Relaxed crystal structures

In2TeO6 (P321), relaxed in r2SCAN+rVV10:
{"group": "P321", "cell": {"a": 8.898, "c": 4.821}, "sites": [["In", "3e", 0.3702, 0, 0], ["In", "3f", 0.7068, 0, 0.5], ["Te", "1a", 0, 0, 0], ["Te", "2d", "1/3", "2/3", 0.4916], ["O", "6g", 0.0856, 0.2055, 0.2203], ["O", "6g", 0.1289, 0.5895, 0.2671], ["O", "6g", 0.2208, 0.4602, 0.716]]}

SnO(SO4) (C2/c), relaxed in r2SCAN+rVV10:
{"group": "C2/c", "cell": {"a": 6.931, "b": 8.213, "c": 7.049, "beta": 115.57}, "sites": [["Sn", "4a", 0, 0, 0], ["S", "4e", 0, 0.3374, 0.25], ["O", "4e", 0, 0.9068, 0.25], ["O", "8f", 0.0937, 0.2351, 0.1386], ["O", "8f", 0.1681, 0.4414, 0.4034]]}

SnO(SeO4) (C2/c), relaxed in r2SCAN+rVV10:
{"group": "C2/c", "cell": {"a": 6.938, "b": 8.72, "c": 7.136, "beta": 114.08}, "sites": [["Sn", "4a", 0, 0, 0], ["Se", "4e", 0, 0.3275, 0.25], ["O", "4e", 0, 0.9161, 0.25], ["O", "8f", 0.112, 0.2204, 0.1316], ["O", "8f", 0.1782, 0.4362, 0.4242]]}

Ge3TeSe2 (P-3m1), relaxed in r2SCAN+rVV10:
{"group": "P-3m1", "cell": {"a": 3.847, "c": 23.661}, "sites": [["Ge", "2d", "1/3", "2/3", 0.0391], ["Te", "2c", 0, 0, 0.1041], ["Se", "2d", "1/3", "2/3", 0.7566], ["Ge", "2d", "1/3", "2/3", 0.2987], ["Ge", "2c", 0, 0, 0.38], ["Se", "2d", "1/3", "2/3", 0.5649]]}
